Relaxed point defects in C2SiAl (P-3m1)

Each is one defect in a periodic cell, named by the atoms that it adds and removes. Nearby atoms may have rearranged, and its site needn't be the most stable one. Unless it was free, the lattice is the bulk crystal's, which may come from another functional.

One Si vacancy (Al24C48Si23), relaxed in r2SCAN:
95
Lattice="9.7751 5.6436 0 -19.5502 0 0 3.2584 5.6436 9.2225" pbc="T T T"
C -1.964 3.015 0.647
C 1.964 3.016 0.647
C -9.775 5.257 0.647
C -14.62 2.842 0.811
C -11.408 2.775 0.811
C -8.137 2.773 0.786
C -4.934 2.839 0.786
C -6.53 5.644 0.812
C 0.006 5.632 0.812
C -3.297 5.67 0.811
C 3.296 5.676 0.786
C 6.523 5.655 0.812
Si -16.246 1.89 1.443
Si -6.517 1.881 1.447
Si -3.309 1.894 1.44
Si -11.42 4.659 1.443
Si -8.131 4.653 1.44
Si -1.659 4.738 1.443
Si 1.665 4.741 1.44
Si -13.033 1.881 1.463
Si -9.771 1.864 1.463
Si -4.904 4.708 1.463
Si 4.9 4.715 1.463
C -11.41 4.704 3.305
C -8.146 4.693 3.304
C -4.89 4.696 3.331
C -1.626 4.707 3.305
C 1.637 4.708 3.304
C 4.883 4.708 3.331
C -6.515 7.52 3.305
C -3.258 7.525 3.33
C 0.007 7.526 3.331
C 3.258 7.525 3.318
C 6.508 7.53 3.304
Al 0.008 3.7 3.518
Al -8.204 6.609 3.518
Al 8.196 6.622 3.518
C 9.775 7.525 3.468
Al -13.037 3.766 3.702
Al -9.779 3.769 3.692
Al -6.522 3.757 3.707
Al -3.251 3.763 3.692
Al 3.255 3.756 3.692
Al -4.889 6.58 3.702
Al -1.625 6.585 3.702
Al 1.637 6.583 3.707
Al 4.885 6.591 3.707
Al -14.671 4.702 5.517
Al -8.15 4.746 5.501
Al -4.883 4.696 5.517
Al -1.579 4.682 5.482
Al 1.594 4.678 5.501
Al -11.411 4.757 5.482
Al -9.775 7.525 5.455
Al -6.56 7.492 5.482
Al -3.258 7.525 5.507
Al 0.004 7.533 5.517
Al 6.556 7.507 5.501
Al 3.258 7.525 5.555
C -16.301 3.746 5.884
C -13.03 3.768 5.877
C -9.785 3.779 5.884
C -6.525 3.767 5.903
C -3.239 3.763 5.884
C -4.894 6.584 5.877
C -1.626 6.578 5.877
C 1.629 6.575 5.903
C 4.895 6.589 5.903
C 0.004 3.759 5.951
C -11.404 6.589 5.951
C -8.151 6.582 5.951
Si -4.896 6.581 7.742
Si -1.623 6.579 7.742
Si -6.527 9.332 7.741
Si -3.257 9.414 7.742
Si 6.586 9.434 7.741
Si -0.059 9.452 7.741
Si -11.405 6.588 7.767
Si -8.148 6.582 7.767
Si 1.611 6.568 7.775
Si 4.91 6.576 7.775
Si 3.254 9.43 7.775
Si 9.779 9.405 7.767
C -13.024 5.637 8.423
C -0.01 5.639 8.423
C -9.78 5.652 8.438
C -6.516 5.655 8.423
C -3.254 5.651 8.404
C -8.15 8.457 8.438
C -4.883 8.458 8.404
C -1.638 8.465 8.404
C 8.156 8.466 8.438
C 3.258 5.646 8.459
C 1.631 8.464 8.459
C 4.885 8.464 8.459
